Relaxed point defects in GeInS (P-3m1)

Each is one defect in a periodic cell, named by the atoms that it adds and removes. Nearby atoms may have rearranged, and its site needn't be the most stable one. Unless it was free, the lattice is the bulk crystal's, which may come from another functional.

In in place of one S atom (Ge18In19S17, charge +3), relaxed in r2SCAN+rVV10:
54
Lattice="-11.7729 0 0 -5.8864 -10.1956 0 -5.8864 3.3985 11.3539" pbc="T T T"
Ge -5.885 -7.919 0.136
Ge -13.768 -7.921 0.422
Ge -9.771 -7.918 0.421
Ge -11.77 -4.524 0.437
Ge -1.924 -1.092 0.448
Ge -7.846 -4.583 0.476
Ge -3.918 -4.582 0.463
Ge -9.832 -1.093 0.462
Ge -5.874 -1.153 0.588
In -17.66 -7.957 2.675
In -13.726 -7.961 3.066
In -9.84 -7.96 3.07
In -15.664 -4.595 3.094
In -11.789 -4.588 3.062
In -7.908 -4.604 3.105
In -13.729 -1.222 3.093
In -9.846 -1.224 3.101
In -5.898 -1.214 3.2
S -17.668 -5.864 4.133
S -9.947 1.146 4.123
S -13.608 1.152 4.123
S -13.729 -5.74 4.218
S -9.85 -5.74 4.224
S -15.678 -2.355 4.246
S -7.893 -2.358 4.243
S -11.79 -2.349 4.228
S -5.897 1.086 4.21
In -17.671 -8.047 6.008
S -13.754 -7.876 7.134
S -9.757 -7.879 7.136
S -15.746 -4.477 7.16
S -7.767 -4.483 7.166
S -11.754 -4.425 7.173
S -13.739 -0.984 7.165
S -9.784 -0.98 7.161
S -5.871 -1.046 7.162
In -13.741 -5.594 8.219
In -9.774 -5.598 8.227
In -15.701 -2.204 8.283
In -7.821 -2.198 8.279
In -11.762 -2.144 8.252
In -5.874 1.205 8.283
In -17.637 -5.526 8.457
In -13.944 1.108 8.523
In -9.613 1.141 8.49
Ge -21.548 -5.687 10.832
Ge -13.776 -5.688 10.828
Ge -19.611 -2.258 10.91
Ge -15.705 -2.254 10.919
Ge -11.771 -2.197 10.858
Ge -17.653 1.139 10.924
Ge -17.66 -5.71 11.102
Ge -13.726 1.133 11.122
Ge -9.811 1.134 11.097

In in place of one S atom (Ge18In19S17, charge -1), loosely relaxed in r2SCAN+rVV10:
54
Lattice="-11.7729 0 0 -5.8864 -10.1956 0 -5.8864 3.3985 11.3539" pbc="T T T"
Ge -5.903 -7.922 0.305
Ge -5.882 -1.187 0.331
Ge -13.733 -7.975 0.428
Ge -9.828 -7.966 0.412
Ge -11.754 -4.543 0.494
Ge -7.825 -4.506 0.47
Ge -3.916 -4.526 0.474
Ge -9.777 -1.132 0.468
Ge -1.99 -1.147 0.456
In -17.68 -7.992 2.882
In -5.893 -1.223 2.947
In -9.833 -8.007 3.045
In -13.742 -8.01 3.056
In -15.707 -4.605 3.096
In -11.78 -4.594 3.1
In -7.856 -4.604 3.091
In -13.77 -1.206 3.08
In -9.809 -1.201 3.086
S -5.899 1.003 4.149
S -17.666 -5.838 4.228
S -13.742 -5.762 4.206
S -9.821 -5.764 4.204
S -15.747 -2.331 4.198
S -11.791 -2.323 4.204
S -7.822 -2.325 4.185
S -13.691 1.098 4.176
S -9.89 1.104 4.177
In -17.57 -7.743 6.663
S -13.557 -7.869 7.173
S -9.918 -7.86 7.175
S -11.793 -4.448 7.239
S -15.636 -4.319 7.208
S -7.939 -4.318 7.19
S -9.75 -1.177 7.158
S -13.768 -1.13 7.176
S -5.876 -1.052 7.297
In -13.679 1.241 8.139
In -9.767 1.177 8.132
In -17.691 -5.501 8.167
In -13.775 -5.634 8.267
In -9.806 -5.618 8.268
In -11.77 -2.158 8.286
In -15.657 -2.151 8.4
In -7.853 -2.165 8.411
In -5.845 1.198 8.422
Ge -13.769 1.111 10.827
Ge -9.786 1.093 10.825
Ge -21.586 -5.687 10.894
Ge -17.671 -5.697 10.85
Ge -13.766 -5.7 10.888
Ge -11.765 -2.223 10.906
Ge -19.613 -2.28 11.007
Ge -15.674 -2.269 10.997
Ge -17.654 1.136 11.024

In in place of one S atom (Ge18In19S17, charge -3), loosely relaxed in r2SCAN+rVV10:
54
Lattice="-11.7729 0 0 -5.8864 -10.1956 0 -5.8864 3.3985 11.3539" pbc="T T T"
Ge -5.891 -1.093 0.316
Ge -5.898 -7.852 0.386
Ge -11.771 -4.547 0.448
Ge -9.782 -1.116 0.39
Ge -1.994 -1.14 0.395
Ge -13.765 -7.886 0.489
Ge -9.794 -7.892 0.47
Ge -3.912 -4.455 0.509
Ge -7.861 -4.441 0.47
In -5.897 -1.164 2.943
In -17.689 -8.069 2.999
In -13.804 -1.288 2.992
In -9.774 -1.28 2.985
In -13.813 -7.916 3.096
In -9.798 -7.921 3.075
In -16.131 -4.612 3.149
In -11.792 -4.626 3.06
In -7.457 -4.601 3.106
S -13.855 -5.641 4.136
S -9.717 -5.643 4.11
S -11.789 -2.339 4.122
S -13.784 0.957 4.102
S -9.832 0.955 4.121
S -5.915 1.105 4.105
S -15.764 -2.272 4.187
S -7.813 -2.274 4.162
S -17.67 -6.273 4.714
In -17.562 -7.823 6.696
S -13.546 -7.846 7.168
S -9.905 -7.835 7.157
S -11.773 -4.454 7.223
S -15.668 -4.424 7.21
S -7.863 -4.41 7.183
S -13.77 -1.171 7.177
S -9.722 -1.188 7.169
S -5.865 -1.069 7.215
In -13.69 1.229 8.11
In -9.739 1.189 8.143
In -17.671 -5.668 8.344
In -13.754 -5.617 8.299
In -9.78 -5.596 8.285
In -15.685 -2.237 8.345
In -11.751 -2.168 8.301
In -7.804 -2.242 8.36
In -5.831 1.167 8.367
Ge -13.75 1.144 10.776
Ge -9.817 1.126 10.797
Ge -21.592 -5.626 10.918
Ge -13.746 -5.648 10.928
Ge -15.674 -2.23 10.941
Ge -11.774 -2.152 10.915
Ge -17.673 -5.551 10.953
Ge -19.654 -2.229 10.957
Ge -17.658 1.133 10.965

In in place of one S atom (Ge18In19S17, charge +2, atomic moments summing to 0.6 μB), relaxed in r2SCAN+rVV10:
54
Lattice="-11.7729 0 0 -5.8864 -10.1956 0 -5.8864 3.3985 11.3539" pbc="T T T"
Ge -13.782 -7.944 0.334
Ge -5.906 -7.944 0.343
Ge -3.957 -4.575 0.328
Ge -7.882 -4.563 0.42
Ge -9.845 -1.135 0.438
Ge -1.978 -1.149 0.438
Ge -9.824 -7.934 0.455
Ge -11.828 -4.56 0.457
Ge -5.913 -1.199 0.624
In -17.767 -8.033 2.908
In -13.742 -8.033 2.942
In -15.75 -4.555 2.925
In -7.975 -4.569 3.043
In -9.853 -8.003 3.088
In -11.848 -4.609 3.092
In -9.865 -1.265 3.073
In -13.79 -1.205 3.075
In -5.939 -1.219 3.242
S -17.706 -5.756 4.051
S -9.872 1.096 4.092
S -13.902 -5.816 4.159
S -9.887 -5.741 4.2
S -15.713 -2.405 4.226
S -11.836 -2.357 4.208
S -13.745 1.069 4.2
S -5.957 1.097 4.222
S -7.941 -2.375 4.267
In -15.985 -6.931 5.886
S -11.79 -4.507 7.139
S -5.859 -1.061 7.131
S -9.696 -7.906 7.206
S -7.775 -4.536 7.207
S -13.722 -1.003 7.203
S -9.841 -1.009 7.2
S -13.786 -7.927 7.335
S -15.731 -4.491 7.3
In -11.79 -2.236 8.243
In -7.831 -2.19 8.233
In -9.807 -5.629 8.25
In -15.681 -2.129 8.326
In -5.793 1.148 8.32
In -13.697 -5.607 8.372
In -10.096 1.231 8.382
In -13.528 1.253 8.351
In -17.695 -5.713 8.458
Ge -21.625 -5.701 10.869
Ge -19.636 -2.275 10.853
Ge -15.751 -2.273 10.944
Ge -11.829 -2.286 10.865
Ge -17.681 1.105 10.942
Ge -13.775 -5.686 10.951
Ge -13.738 1.134 11.02
Ge -9.865 1.141 11.009
Ge -17.675 -5.76 11.09

In in place of one S atom (Ge18In19S17, charge -2, atomic moments summing to 0.6 μB), loosely relaxed in r2SCAN+rVV10:
54
Lattice="-11.7729 0 0 -5.8864 -10.1956 0 -5.8864 3.3985 11.3539" pbc="T T T"
Ge -5.904 -7.915 0.344
Ge -9.818 -7.942 0.434
Ge -5.882 -1.161 0.354
Ge -1.985 -1.151 0.435
Ge -9.774 -1.138 0.435
Ge -13.745 -7.946 0.46
Ge -11.76 -4.548 0.475
Ge -7.837 -4.479 0.458
Ge -3.913 -4.501 0.482
In -17.691 -8.043 2.93
In -9.844 -7.987 3.047
In -13.78 -1.247 3.042
In -9.792 -1.239 3.04
In -5.898 -1.231 2.967
In -13.754 -7.987 3.073
In -15.753 -4.63 3.101
In -11.784 -4.61 3.083
In -7.817 -4.618 3.079
S -13.758 1.031 4.133
S -9.856 1.035 4.144
S -5.907 1.018 4.147
S -13.747 -5.739 4.221
S -9.82 -5.743 4.201
S -15.743 -2.345 4.201
S -11.787 -2.337 4.174
S -7.83 -2.34 4.189
S -17.677 -5.892 4.276
In -17.546 -7.695 6.501
S -13.567 -7.86 7.189
S -9.885 -7.85 7.198
S -15.668 -4.374 7.232
S -7.912 -4.35 7.205
S -13.756 -1.106 7.204
S -9.752 -1.133 7.191
S -11.783 -4.431 7.252
S -5.872 -1.056 7.271
In -13.572 1.309 8.117
In -9.85 1.266 8.148
In -17.7 -5.636 8.256
In -13.767 -5.622 8.278
In -9.795 -5.602 8.283
In -11.76 -2.139 8.307
In -15.658 -2.181 8.37
In -7.848 -2.181 8.387
In -5.838 1.194 8.395
Ge -13.75 1.126 10.801
Ge -9.797 1.105 10.824
Ge -21.587 -5.671 10.912
Ge -17.675 -5.654 10.905
Ge -13.762 -5.687 10.903
Ge -11.767 -2.214 10.927
Ge -19.629 -2.268 10.988
Ge -15.674 -2.26 10.972
Ge -17.652 1.129 10.995

Ge in place of one In atom (Ge19In17S18, charge -1), relaxed in r2SCAN+rVV10:
54
Lattice="-11.7729 0 0 -5.8864 -10.1956 0 -5.8864 3.3985 11.3539" pbc="T T T"
Ge -13.7 -7.912 0.369
Ge -9.793 -7.901 0.432
Ge -11.789 -4.485 0.417
Ge -7.841 -4.511 0.398
Ge -3.944 -4.526 0.385
Ge -9.794 -1.08 0.418
Ge -5.88 -1.118 0.419
Ge -1.962 -1.065 0.46
Ge -5.818 -7.846 0.636
In -13.731 -7.97 2.969
In -9.889 -8.01 3.048
In -15.761 -4.686 2.99
In -7.864 -4.644 3.014
In -11.814 -4.53 3.031
In -5.913 -1.202 3.042
In -9.808 -1.142 3.038
In -13.838 -1.137 3.091
Ge -17.767 -8.192 3.303
S -17.702 -5.866 4.117
S -13.756 -5.727 4.129
S -9.867 -5.713 4.131
S -15.768 -2.438 4.126
S -7.876 -2.374 4.134
S -11.799 -2.265 4.141
S -9.709 1.104 4.153
S -5.97 1.051 4.155
S -14.181 0.922 4.416
S -17.644 -7.882 7.157
S -13.72 -7.818 7.203
S -9.807 -7.837 7.178
S -15.658 -4.463 7.186
S -11.755 -4.456 7.155
S -7.818 -4.458 7.166
S -13.736 -1.077 7.179
S -9.784 -1.042 7.161
S -5.864 -1.037 7.177
In -17.63 -5.617 8.276
In -9.8 -5.583 8.316
In -15.694 -2.208 8.314
In -11.751 -2.199 8.28
In -7.826 -2.194 8.282
In -13.737 1.192 8.283
In -9.788 1.204 8.314
In -5.878 1.218 8.32
In -13.688 -5.571 8.37
Ge -17.622 -5.656 10.89
Ge -21.606 -5.596 10.93
Ge -11.788 -2.279 10.882
Ge -19.624 -2.238 10.894
Ge -15.718 -2.234 10.93
Ge -17.664 1.19 10.941
Ge -13.738 1.16 10.904
Ge -9.79 1.163 10.935
Ge -13.648 -5.569 10.995

Ge in place of one In atom (Ge19In17S18, charge -3), loosely relaxed in r2SCAN+rVV10:
54
Lattice="-11.7729 0 0 -5.8864 -10.1956 0 -5.8864 3.3985 11.3539" pbc="T T T"
Ge -13.725 -7.943 0.387
Ge -9.803 -7.875 0.45
Ge -11.79 -4.481 0.398
Ge -3.967 -4.528 0.413
Ge -9.784 -1.086 0.409
Ge -5.903 -1.113 0.391
Ge -1.96 -1.04 0.416
Ge -7.829 -4.428 0.47
Ge -5.84 -7.826 0.667
In -13.848 -8.084 3.012
In -7.771 -5.276 3
In -15.736 -4.627 3.042
In -11.821 -4.578 3.009
In -5.99 -1.327 3.022
In -9.719 -1.237 3.044
In -13.746 -1.1 3.031
In -9.926 -8.013 3.072
Ge -18.104 -7.627 3.316
S -7.871 -2.634 4.005
S -13.745 -5.776 4.079
S -15.684 -2.322 4.063
S -11.791 -2.306 4.097
S -9.785 0.959 4.137
S -6.01 0.954 4.107
S -10.036 -5.774 4.225
S -14.07 0.973 4.329
S -17.4 -5.482 4.576
S -17.595 -7.856 7.136
S -9.842 -7.849 7.121
S -9.761 -1.053 7.146
S -13.72 -7.809 7.19
S -7.824 -4.457 7.157
S -15.611 -4.416 7.189
S -11.75 -4.436 7.176
S -13.727 -1.061 7.17
S -5.865 -1.055 7.178
In -17.599 -5.578 8.249
In -13.724 1.241 8.22
In -9.79 -5.603 8.313
In -15.673 -2.183 8.346
In -11.738 -2.17 8.305
In -7.826 -2.208 8.301
In -9.773 1.196 8.306
In -5.885 1.213 8.301
In -13.684 -5.554 8.385
Ge -13.751 1.176 10.818
Ge -21.645 -5.599 10.923
Ge -17.62 -5.631 10.877
Ge -19.641 -2.254 10.92
Ge -11.829 -2.254 10.891
Ge -17.659 1.2 10.919
Ge -9.798 1.16 10.932
Ge -13.653 -5.53 10.997
Ge -15.674 -2.189 10.95

Ge in place of one In atom (Ge19In17S18, charge -5), loosely relaxed in r2SCAN+rVV10:
54
Lattice="-11.7729 0 0 -5.8864 -10.1956 0 -5.8864 3.3985 11.3539" pbc="T T T"
Ge -13.757 -7.957 0.336
Ge -9.831 -7.981 0.328
Ge -5.894 -1.203 0.326
Ge -7.781 -4.643 0.389
Ge -4.062 -4.616 0.397
Ge -11.805 -4.544 0.377
Ge -9.8 -1.222 0.443
Ge -2.073 -1.243 0.52
Ge -5.95 -8.077 0.98
In -13.692 -7.973 2.924
In -9.899 -7.915 2.925
In -7.727 -4.655 3.005
In -15.72 -4.519 3.015
In -11.767 -4.532 2.988
In -5.731 -1.191 2.962
In -9.709 -1.248 3.069
In -13.247 -0.798 3.08
Ge -17.786 -8.65 3.522
S -15.484 -2.227 3.992
S -13.711 -5.723 4.077
S -9.819 -5.674 4.064
S -7.664 -2.38 4.075
S -5.915 1.073 4.064
S -17.589 -5.651 4.174
S -9.442 0.941 4.161
S -11.545 -2.472 4.297
S -2.537 1.216 4.438
S -9.507 -1.059 6.891
S -14.022 -0.992 6.953
S -17.718 -7.864 7.062
S -13.755 -7.764 7.239
S -15.678 -4.461 7.205
S -7.927 -4.491 7.241
S -5.901 -1.028 7.187
S -9.901 -7.71 7.28
S -11.799 -4.234 7.304
In -17.673 -5.631 8.21
In -9.896 1.061 8.183
In -13.784 1.155 8.207
In -15.71 -2.17 8.28
In -7.849 -2.188 8.286
In -5.938 1.246 8.323
In -13.648 -5.49 8.415
In -11.766 -1.543 8.417
In -9.973 -5.462 8.476
Ge -17.691 -5.722 10.821
Ge -13.752 1.031 10.837
Ge -9.832 1.049 10.797
Ge -11.814 -2.633 10.921
Ge -19.693 -2.261 10.901
Ge -15.706 -2.277 10.893
Ge -17.727 1.152 10.935
Ge -13.673 -5.731 11.028
Ge -21.721 -5.688 11.104

Ge in place of one In atom (Ge19In17S18, charge -7), loosely relaxed in r2SCAN+rVV10:
54
Lattice="-11.7729 0 0 -5.8864 -10.1956 0 -5.8864 3.3985 11.3539" pbc="T T T"
Ge -13.689 -7.949 0.314
Ge -11.727 -4.524 0.416
Ge -3.969 -4.544 0.449
Ge -9.743 -1.169 0.363
Ge -5.977 -1.122 0.394
Ge -5.876 -8.01 0.499
Ge -9.817 -8.021 0.559
Ge -7.791 -4.527 0.551
Ge -2.015 -1.151 0.616
In -13.72 -8.003 2.918
Ge -17.832 -8.091 2.988
In -7.635 -5.532 2.983
In -11.789 -4.491 3.034
In -9.595 -1.224 2.985
In -5.829 -1.186 3.043
In -15.793 -4.489 3.088
In -13.198 -0.359 3.148
In -9.449 -7.924 3.205
S -7.733 -2.513 3.933
S -15.502 -2.191 3.905
S -13.751 -5.715 4.036
S -9.682 1.018 4.014
S -5.906 1.134 4.015
S -11.653 -2.223 4.105
S -9.957 -5.616 4.254
S -17.523 -5.341 4.57
S -14.518 0.781 4.939
S -17.266 -7.993 6.775
S -10.149 -7.72 7.109
S -8.038 -4.355 7.055
S -13.769 -7.892 7.207
S -11.983 -4.396 7.202
S -9.82 -1.119 7.194
S -5.879 -1.049 7.238
S -15.866 -4.472 7.267
S -13.775 -0.96 7.366
In -13.725 1.723 8.143
In -18.08 -5.973 8.194
In -13.927 -5.614 8.341
In -9.933 -5.517 8.262
In -7.856 -2.222 8.312
In -9.844 1.152 8.332
In -15.685 -2.239 8.385
In -11.844 -2.149 8.363
In -5.95 1.217 8.386
Ge -13.736 1.018 10.743
Ge -17.587 -5.656 10.778
Ge -21.586 -5.667 10.864
Ge -13.744 -5.715 10.928
Ge -11.789 -2.35 10.939
Ge -19.626 -2.233 10.932
Ge -9.846 1.16 10.95
Ge -15.632 -2.33 11.007
Ge -17.706 1.178 10.986

Ge in place of one S atom (Ge19In18S17, charge -2), loosely relaxed in r2SCAN+rVV10:
54
Lattice="-11.7729 0 0 -5.8864 -10.1956 0 -5.8864 3.3985 11.3539" pbc="T T T"
Ge -13.744 -7.923 0.445
Ge -9.84 -7.932 0.428
Ge -7.845 -4.474 0.423
Ge -3.93 -4.484 0.443
Ge -1.997 -1.151 0.413
Ge -9.793 -1.142 0.41
Ge -5.897 -1.124 0.373
Ge -5.91 -7.919 0.456
Ge -11.772 -4.536 0.462
In -9.864 -7.989 3.033
In -7.852 -4.582 3.033
In -13.785 -1.246 3.014
In -9.807 -1.239 3.011
In -5.914 -1.206 2.986
In -17.696 -8.035 3.076
In -13.75 -7.989 3.05
In -15.741 -4.595 3.053
In -11.796 -4.601 3.072
S -13.819 1.004 4.128
S -9.806 1.004 4.138
S -17.693 -5.765 4.188
S -13.767 -5.735 4.195
S -9.822 -5.735 4.179
S -15.745 -2.337 4.185
S -11.795 -2.33 4.167
S -7.854 -2.336 4.183
S -5.917 1.041 4.17
Ge -17.613 -7.75 6.61
S -13.65 -7.848 7.227
S -9.86 -7.835 7.231
S -15.673 -4.4 7.24
S -11.777 -4.436 7.234
S -7.88 -4.394 7.239
S -13.746 -1.074 7.226
S -9.78 -1.085 7.226
S -5.879 -1.054 7.241
In -13.532 1.342 8.134
In -17.668 -5.759 8.229
In -9.964 1.324 8.155
In -13.75 -5.597 8.314
In -9.802 -5.585 8.322
In -11.767 -2.16 8.322
In -15.673 -2.184 8.352
In -7.851 -2.183 8.364
In -5.865 1.2 8.36
Ge -13.746 1.145 10.801
Ge -9.828 1.132 10.818
Ge -21.608 -5.652 10.947
Ge -13.754 -5.663 10.939
Ge -17.687 -5.631 10.867
Ge -11.778 -2.249 10.944
Ge -15.691 -2.253 10.955
Ge -19.639 -2.249 10.966
Ge -17.67 1.131 10.96

Ge in place of one S atom (Ge19In18S17, charge -4), relaxed in r2SCAN+rVV10:
54
Lattice="-11.7729 0 0 -5.8864 -10.1956 0 -5.8864 3.3985 11.3539" pbc="T T T"
Ge -13.697 -7.928 0.326
Ge -5.873 -1.101 0.343
Ge -9.791 -7.916 0.41
Ge -11.788 -4.479 0.441
Ge -7.822 -4.469 0.353
Ge -3.968 -4.482 0.353
Ge -9.766 -1.057 0.408
Ge -1.981 -1.045 0.468
Ge -5.801 -7.82 0.796
In -13.793 -7.995 2.916
In -15.815 -4.683 2.95
In -9.874 -8.04 3.025
In -11.82 -4.551 3.044
In -7.811 -4.636 2.955
In -5.88 -1.187 2.973
In -9.771 -1.146 3.022
In -13.761 -1.036 3.101
In -17.878 -8.51 3.705
S -17.717 -5.769 4.131
S -13.789 -5.739 4.085
S -9.835 -5.717 4.082
S -15.743 -2.439 4.052
S -7.823 -2.39 4.08
S -11.767 -2.289 4.14
S -6 1.082 4.066
S -9.427 0.909 4.321
S -2.807 0.729 4.622
Ge -17.64 -7.913 6.586
S -9.885 -7.81 7.212
S -15.624 -4.415 7.221
S -11.759 -4.42 7.158
S -7.86 -4.391 7.194
S -13.776 -1.104 7.217
S -9.73 -1.078 7.194
S -5.864 -1.022 7.221
S -13.635 -7.779 7.258
In -17.643 -5.794 8.085
In -13.601 1.308 8.133
In -9.918 1.314 8.157
In -9.807 -5.562 8.316
In -7.815 -2.183 8.339
In -11.744 -2.145 8.275
In -13.678 -5.538 8.394
In -15.695 -2.204 8.351
In -5.869 1.227 8.387
Ge -17.613 -5.633 10.761
Ge -13.745 1.176 10.794
Ge -9.767 1.189 10.828
Ge -21.649 -5.562 10.928
Ge -11.793 -2.314 10.86
Ge -19.634 -2.223 10.931
Ge -13.596 -5.529 11.019
Ge -15.711 -2.224 10.954
Ge -17.662 1.208 10.995

Ge in place of one S atom (Ge19In18S17, charge -1, atomic moments summing to 0.6 μB), loosely relaxed in r2SCAN+rVV10:
54
Lattice="-11.7729 0 0 -5.8864 -10.1956 0 -5.8864 3.3985 11.3539" pbc="T T T"
Ge -13.753 -7.941 0.428
Ge -9.834 -7.937 0.415
Ge -5.908 -7.92 0.398
Ge -7.841 -4.499 0.436
Ge -3.937 -4.507 0.445
Ge -5.897 -1.154 0.361
Ge -9.796 -1.134 0.428
Ge -1.993 -1.141 0.426
Ge -11.773 -4.532 0.473
In -17.692 -8.006 3.004
In -13.758 -8.003 3.049
In -9.848 -7.996 3.035
In -13.779 -1.225 3.039
In -9.813 -1.214 3.042
In -5.913 -1.209 2.979
In -15.735 -4.599 3.066
In -11.795 -4.596 3.082
In -7.855 -4.6 3.056
S -13.767 1.045 4.146
S -17.684 -5.785 4.213
S -13.764 -5.751 4.187
S -9.827 -5.748 4.182
S -15.749 -2.332 4.18
S -11.795 -2.324 4.176
S -7.848 -2.337 4.175
S -5.911 1.032 4.153
S -9.849 1.051 4.161
Ge -17.616 -7.745 6.869
S -13.631 -7.849 7.194
S -9.882 -7.843 7.192
S -15.658 -4.364 7.212
S -11.779 -4.44 7.207
S -7.898 -4.358 7.207
S -13.754 -1.094 7.183
S -9.774 -1.11 7.182
S -5.881 -1.047 7.243
In -17.672 -5.573 8.225
In -9.853 1.242 8.165
In -13.644 1.267 8.153
In -13.749 -5.602 8.29
In -9.807 -5.594 8.29
In -11.769 -2.168 8.293
In -15.674 -2.158 8.359
In -7.852 -2.161 8.373
In -5.866 1.203 8.369
Ge -13.76 1.13 10.826
Ge -9.815 1.123 10.837
Ge -21.608 -5.666 10.913
Ge -17.685 -5.663 10.885
Ge -13.761 -5.672 10.912
Ge -11.78 -2.245 10.913
Ge -19.632 -2.257 10.975
Ge -15.697 -2.253 10.962
Ge -17.669 1.136 10.972

Ge in place of one S atom (Ge19In18S17, charge -3, atomic moments summing to 0.6 μB), relaxed in r2SCAN+rVV10:
54
Lattice="-11.7729 0 0 -5.8864 -10.1956 0 -5.8864 3.3985 11.3539" pbc="T T T"
Ge -5.881 -1.124 0.338
Ge -13.716 -7.944 0.373
Ge -9.842 -7.929 0.382
Ge -11.792 -4.504 0.445
Ge -7.846 -4.479 0.373
Ge -3.953 -4.498 0.38
Ge -9.773 -1.11 0.384
Ge -1.995 -1.104 0.399
Ge -5.884 -7.9 0.813
In -13.72 -8.005 2.976
In -9.896 -8.011 2.989
In -15.741 -4.611 2.978
In -7.871 -4.569 2.971
In -13.804 -1.205 3.007
In -9.78 -1.198 2.989
In -5.905 -1.201 2.965
In -11.808 -4.573 3.055
In -17.742 -8.131 3.708
S -13.771 -5.746 4.138
S -9.832 -5.733 4.122
S -15.745 -2.375 4.127
S -11.784 -2.291 4.133
S -7.848 -2.346 4.133
S -5.928 1.04 4.139
S -17.709 -5.552 4.182
S -9.532 0.917 4.244
S -14.157 0.871 4.316
Ge -17.619 -7.854 6.605
S -13.635 -7.804 7.231
S -9.875 -7.812 7.219
S -15.628 -4.405 7.231
S -11.769 -4.431 7.191
S -7.903 -4.403 7.217
S -13.757 -1.107 7.216
S -9.767 -1.111 7.217
S -5.879 -1.05 7.198
In -17.658 -5.755 8.096
In -13.584 1.306 8.105
In -9.914 1.295 8.128
In -15.693 -2.186 8.341
In -11.764 -2.176 8.342
In -7.829 -2.19 8.342
In -5.868 1.197 8.347
In -13.699 -5.566 8.377
In -9.831 -5.571 8.36
Ge -17.662 -5.654 10.761
Ge -9.804 1.142 10.793
Ge -13.737 1.151 10.769
Ge -19.635 -2.251 10.939
Ge -15.719 -2.236 10.94
Ge -21.669 -5.593 10.991
Ge -13.664 -5.573 11.008
Ge -11.802 -2.344 10.96
Ge -17.664 1.166 10.95

S in place of one In atom (Ge18In17S19, charge -1), loosely relaxed in r2SCAN+rVV10:
54
Lattice="-11.7729 0 0 -5.8864 -10.1956 0 -5.8864 3.3985 11.3539" pbc="T T T"
Ge -5.706 -8.041 0.323
Ge -13.628 -7.904 0.312
Ge -9.793 -1.225 0.321
Ge -11.757 -4.537 0.419
Ge -5.92 -1.119 0.438
Ge -9.746 -7.946 0.519
Ge -7.808 -4.581 0.523
Ge -3.912 -4.546 0.525
Ge -1.961 -1.148 0.512
S -17.348 -8.014 2.612
In -13.685 -7.887 2.894
In -9.906 -1.26 2.907
In -11.846 -4.548 3.033
In -5.944 -1.16 3.064
In -13.804 -1.036 3.14
In -9.799 -8.018 3.164
In -15.874 -4.63 3.151
In -7.828 -4.574 3.175
S -15.863 -9.001 3.653
S -13.788 -5.726 4.141
S -15.759 -2.306 4.129
S -11.819 -2.295 4.148
S -9.899 -5.685 4.153
S -7.97 -2.217 4.154
S -6.026 1.102 4.164
S -17.751 -5.425 4.479
S -14.05 0.973 4.463
S -17.616 -7.902 7.167
S -13.772 -7.873 7.198
S -9.811 -7.895 7.177
S -15.623 -4.472 7.182
S -11.756 -4.477 7.199
S -7.826 -4.446 7.185
S -13.699 -1.144 7.21
S -5.845 -1.094 7.182
S -9.828 -1.044 7.195
In -17.611 -5.622 8.238
In -9.778 -5.627 8.25
In -7.846 -2.18 8.286
In -13.709 1.147 8.256
In -5.909 1.174 8.279
In -13.702 -5.621 8.363
In -15.669 -2.24 8.35
In -11.742 -2.238 8.368
In -9.814 1.181 8.397
Ge -21.424 -5.752 10.836
Ge -17.55 -5.666 10.87
Ge -19.629 -2.222 10.893
Ge -13.699 1.039 10.885
Ge -17.705 1.119 10.889
Ge -13.678 -5.692 10.985
Ge -15.666 -2.291 10.972
Ge -11.728 -2.304 10.983
Ge -9.826 1.123 11.01

S in place of one In atom (Ge18In17S19, charge -3), relaxed in r2SCAN+rVV10:
54
Lattice="-11.7729 0 0 -5.8864 -10.1956 0 -5.8864 3.3985 11.3539" pbc="T T T"
Ge -5.827 -8.087 0.316
Ge -11.788 -4.515 0.397
Ge -9.744 -1.129 0.427
Ge -5.873 -1.134 0.437
Ge -1.973 -1.113 0.445
Ge -13.797 -7.964 0.463
Ge -9.805 -7.912 0.478
Ge -7.847 -4.555 0.491
Ge -3.936 -4.521 0.47
S -17.191 -8.568 2.402
In -11.813 -4.507 3.003
In -9.98 -0.752 3.032
In -14.055 -8.011 3.095
In -9.735 -7.98 3.106
In -15.855 -4.572 3.101
In -7.789 -4.552 3.121
In -5.953 -1.121 3.079
In -13.771 -0.967 3.073
S -7.954 -2.255 4.03
S -5.939 1.19 4.004
S -13.782 -5.671 4.074
S -9.868 -5.654 4.111
S -15.739 -2.272 4.099
S -11.805 -2.228 4.059
S -17.711 -5.68 4.194
S -14.033 0.993 4.451
S -9.314 0.845 4.758
S -9.797 -7.918 7.116
S -11.767 -4.465 7.147
S -7.786 -4.44 7.11
S -17.642 -7.852 7.173
S -13.706 -7.851 7.186
S -15.689 -4.462 7.168
S -13.696 -1.133 7.216
S -5.892 -1.068 7.208
S -9.844 -1.145 7.271
In -9.752 -5.633 8.155
In -17.647 -5.603 8.326
In -13.723 -5.604 8.296
In -15.692 -2.22 8.322
In -7.846 -2.24 8.345
In -13.712 1.163 8.281
In -9.794 1.178 8.281
In -5.867 1.204 8.325
In -11.78 -2.277 8.429
Ge -21.53 -5.729 10.726
Ge -13.779 -5.662 10.889
Ge -15.698 -2.259 10.935
Ge -13.703 1.09 10.907
Ge -9.806 1.131 10.907
Ge -17.641 1.175 10.939
Ge -17.672 -5.642 10.964
Ge -19.649 -2.29 10.956
Ge -11.778 -2.33 11.026
